Relaxed structures: P63/mmc NbSe2(0001) on I4/mcm CsN3(112)

11 cells of NbSe2(0001) on 2 of CsN3(112), with [5-4-10] along [1-10]; the film is strained by +1.8% and −4.1% in the plane and +0.9% along its normal. The learned potential PET-MAD placed the film on the substrate, for up to three pairs of terminations. DFT then relaxed up to 6 Å on each side of the interface, with the rest of the substrate held and the rest of the film rigid, and the same atoms of each slab alone.

The interface (24 Cs, 72 N, 22 Nb and 44 Se atoms), relaxed in r2SCAN+rVV10:
162
Lattice="0 9.1874 0 -12.167 0 0 0 0 43.2" pbc="T T F"
N -10.405 2.308 7.544
N -4.322 2.308 7.544
Cs -8.447 4.632 7.608
Cs -2.363 4.632 7.608
Cs -8.451 9.162 7.601
Cs -2.368 9.162 7.601
N -11.48 5.718 7.699
N -5.397 5.718 7.699
N -11.486 6.895 7.682
N -5.403 6.895 7.682
N -11.488 8.072 7.662
N -5.404 8.072 7.662
N -11.503 2.306 7.944
N -5.42 2.306 7.944
N -6.522 2.303 8.364
N -0.439 2.303 8.364
N -7.967 6.898 9.828
N -1.883 6.898 9.828
N -8.816 1.113 10.636
N -2.733 1.113 10.636
N -8.821 2.288 10.627
N -2.737 2.288 10.627
N -8.824 3.464 10.629
N -2.741 3.464 10.629
N -8.821 6.897 10.638
N -2.738 6.897 10.638
Cs -11.861 0.021 10.653
Cs -5.778 0.021 10.653
Cs -11.866 4.58 10.662
Cs -5.783 4.58 10.662
N -9.674 6.895 11.447
N -3.591 6.895 11.447
N -11.3 2.297 12.919
N -5.216 2.297 12.919
Cs -9.152 0 13.695
Cs -3.068 0 13.695
N -6.11 2.297 13.695
N -0.026 2.297 13.695
Cs -9.152 4.594 13.695
Cs -3.068 4.594 13.695
N -6.11 5.707 13.695
N -0.026 5.707 13.695
N -6.11 6.891 13.695
N -0.026 6.891 13.695
N -6.11 8.074 13.695
N -0.026 8.074 13.695
N -7.004 2.297 14.472
N -0.92 2.297 14.472
N -8.685 6.891 15.931
N -2.601 6.891 15.931
Cs -6.537 0 16.707
Cs -0.453 0 16.707
N -9.579 1.113 16.707
N -3.495 1.113 16.707
N -9.579 2.297 16.707
N -3.495 2.297 16.707
N -9.579 3.481 16.707
N -3.495 3.481 16.707
Cs -6.537 4.594 16.707
Cs -0.453 4.594 16.707
N -9.579 6.891 16.707
N -3.495 6.891 16.707
N -10.473 6.891 17.483
N -4.389 6.891 17.483
N -12.04 2.304 18.961
N -5.977 2.3 18.962
N -6.931 5.746 19.642
N -6.97 6.922 19.647
N -0.911 8.006 19.632
N -6.887 2.302 19.711
N -0.828 2.277 19.652
N -0.828 5.655 19.678
N -0.868 6.831 19.657
N -7.009 8.098 19.651
Cs -9.932 4.645 19.777
Cs -3.868 4.644 19.76
Cs -10.007 9.133 19.777
Cs -3.94 9.096 19.761
N -1.78 2.252 20.346
N -7.796 2.306 20.461
N -9.019 6.909 22.141
N -2.855 6.738 22.188
N -10.184 6.894 22.32
N -4.02 6.882 22.291
N -5.183 7.031 22.345
N -11.349 6.879 22.459
Cs -1.16 0.044 22.617
N -10.427 1.302 22.632
Cs -6.994 4.615 22.645
Cs -7.21 0.125 22.729
N -4.183 1.11 22.685
N -4.108 2.284 22.713
N -10.184 2.45 22.733
N -4.032 3.46 22.745
Cs -0.943 4.364 22.653
N -9.955 3.601 22.837
Se -2.443 2.324 25.946
Se -4.659 4.835 25.937
Se -10.195 6.48 25.945
Se -3.563 8.176 25.924
Se -9.097 0.66 25.995
Se -5.77 1.477 25.985
Se -11.309 3.129 25.978
Se -7.973 3.977 26.03
Se -1.334 5.681 26.018
Se -6.866 7.297 25.968
Se -0.201 8.98 26.027
Nb -3.844 0.939 27.639
Nb -2.83 4.288 27.646
Nb -4.943 6.774 27.644
Nb -7.23 0.018 27.654
Nb -0.632 1.719 27.68
Nb -9.451 2.646 27.681
Nb -6.037 3.418 27.67
Nb -11.599 5.066 27.663
Nb -8.37 5.97 27.668
Nb -1.756 7.651 27.669
Nb -10.46 8.403 27.675
Se -9.081 0.657 29.326
Se -5.769 1.465 29.301
Se -2.469 2.333 29.335
Se -7.955 3.991 29.317
Se -4.656 4.846 29.346
Se -1.341 5.666 29.293
Se -6.854 7.31 29.323
Se -0.217 8.984 29.327
Se -11.318 3.139 29.352
Se -10.201 6.476 29.367
Se -3.58 8.185 29.351
Se -2.201 0.388 32.375
Se -11.05 1.223 32.375
Se -7.731 2.058 32.375
Se -4.413 2.893 32.375
Se -1.095 3.728 32.375
Se -9.943 4.564 32.375
Se -6.625 5.399 32.375
Se -3.307 6.234 32.375
Se -12.156 7.069 32.375
Se -8.837 7.904 32.375
Se -5.519 8.74 32.375
Nb -7.388 0.104 34.036
Nb -4.069 0.939 34.036
Nb -0.751 1.774 34.036
Nb -9.6 2.61 34.036
Nb -6.282 3.445 34.036
Nb -2.963 4.28 34.036
Nb -11.812 5.115 34.036
Nb -8.494 5.951 34.036
Nb -5.176 6.786 34.036
Nb -1.857 7.621 34.036
Nb -10.706 8.456 34.036
Se -2.203 0.384 35.719
Se -11.051 1.219 35.719
Se -7.733 2.055 35.719
Se -4.415 2.89 35.719
Se -1.096 3.725 35.719
Se -9.945 4.56 35.719
Se -6.627 5.396 35.719
Se -3.309 6.231 35.719
Se -12.157 7.066 35.719
Se -8.839 7.901 35.719
Se -5.521 8.736 35.719

The strained slab of P63/mmc NbSe2(0001) alone (22 Nb and 44 Se atoms), relaxed in r2SCAN+rVV10:
66
Lattice="0 9.1874 0 -12.167 0 0 0 0 23.04" pbc="T T F"
Se -9.091 0.645 6.672
Se -5.773 1.48 6.672
Se -2.455 2.315 6.672
Se -11.304 3.15 6.672
Se -7.985 3.985 6.672
Se -4.667 4.821 6.672
Se -1.349 5.656 6.672
Se -10.197 6.491 6.672
Se -6.879 7.326 6.672
Se -3.561 8.162 6.672
Se -0.243 8.997 6.672
Nb -7.215 0.085 8.357
Nb -3.896 0.92 8.357
Nb -0.578 1.755 8.357
Nb -9.427 2.591 8.357
Nb -6.108 3.426 8.357
Nb -2.79 4.261 8.357
Nb -11.639 5.096 8.357
Nb -8.321 5.931 8.357
Nb -5.002 6.767 8.357
Nb -1.684 7.602 8.357
Nb -10.533 8.437 8.357
Se -9.09 0.646 10.025
Se -5.772 1.482 10.025
Se -2.453 2.317 10.025
Se -11.302 3.152 10.025
Se -7.984 3.987 10.025
Se -4.666 4.822 10.025
Se -1.347 5.658 10.025
Se -10.196 6.493 10.025
Se -6.878 7.328 10.025
Se -3.559 8.163 10.025
Se -0.241 8.998 10.025
Se -2.116 0.403 12.989
Se -10.965 1.238 12.989
Se -7.647 2.074 12.989
Se -4.328 2.909 12.989
Se -1.01 3.744 12.989
Se -9.859 4.579 12.989
Se -6.541 5.415 12.989
Se -3.222 6.25 12.989
Se -12.071 7.085 12.989
Se -8.753 7.92 12.989
Se -5.434 8.755 12.989
Nb -7.303 0.12 14.65
Nb -3.985 0.955 14.65
Nb -0.667 1.79 14.65
Nb -9.515 2.626 14.65
Nb -6.197 3.461 14.65
Nb -2.879 4.296 14.65
Nb -11.728 5.131 14.65
Nb -8.409 5.966 14.65
Nb -5.091 6.802 14.65
Nb -1.773 7.637 14.65
Nb -10.621 8.472 14.65
Se -2.118 0.4 16.333
Se -10.967 1.235 16.333
Se -7.648 2.071 16.333
Se -4.33 2.906 16.333
Se -1.012 3.741 16.333
Se -9.861 4.576 16.333
Se -6.542 5.411 16.333
Se -3.224 6.247 16.333
Se -12.073 7.082 16.333
Se -8.755 7.917 16.333
Se -5.436 8.752 16.333
